Relaxed crystal structures

PtP2 (Pa-3), relaxed in HSE06:
{"group": "Pa-3", "cell": {"a": 5.695}, "sites": [["Pt", "4a", 0, 0, 0], ["P", "8c", 0.3896, 0.3896, 0.3896]]}

PtAs2 (Pa-3), relaxed in HSE06:
{"group": "Pa-3", "cell": {"a": 5.98}, "sites": [["Pt", "4a", 0, 0, 0], ["As", "8c", 0.3838, 0.3838, 0.3838]]}

CaTe2 (Pa-3), relaxed in HSE06:
{"group": "Pa-3", "cell": {"a": 7.575}, "sites": [["Ca", "4a", 0, 0, 0], ["Te", "8c", 0.3951, 0.3951, 0.3951]]}

CaC2 (Pa-3), relaxed in HSE06:
{"group": "Pa-3", "cell": {"a": 5.839}, "sites": [["Ca", "4a", 0, 0, 0], ["C", "8c", 0.4386, 0.4386, 0.4386]]}

BaI2 (Pa-3), relaxed in HSE06:
{"group": "Pa-3", "cell": {"a": 8.502}, "sites": [["Ba", "4a", 0, 0, 0], ["I", "8c", 0.3403, 0.3403, 0.3403]]}

PtN2 (Pa-3), relaxed in HSE06:
{"group": "Pa-3", "cell": {"a": 4.784}, "sites": [["Pt", "4a", 0, 0, 0], ["N", "8c", 0.4147, 0.4147, 0.4147]]}

MgS2 (Pa-3), relaxed in r2SCANh:
{"group": "Pa-3", "cell": {"a": 6.1}, "sites": [["Mg", "4a", 0, 0, 0], ["S", "8c", 0.4014, 0.4014, 0.4014]]}
